Relaxed crystal structures

Ta5Te2 (I4/mmm), no spin, relaxed in r2SCAN+rVV10:
{"group": "I4/mmm", "cell": {"a": 3.435, "c": 25.127}, "sites": [["Ta", "2a", 0, 0, 0], ["Ta", "4e", 0, 0, 0.4379], ["Ta", "4e", 0, 0, 0.1224], ["Te", "4e", 0, 0, 0.3155]]}

NiTe2 (P-3m1), relaxed in r2SCAN+D4:
{"group": "P-3m1", "cell": {"a": 3.852, "c": 5.29}, "sites": [["Ni", "1a", 0, 0, 0], ["Te", "2d", "1/3", "2/3", 0.2456]]}
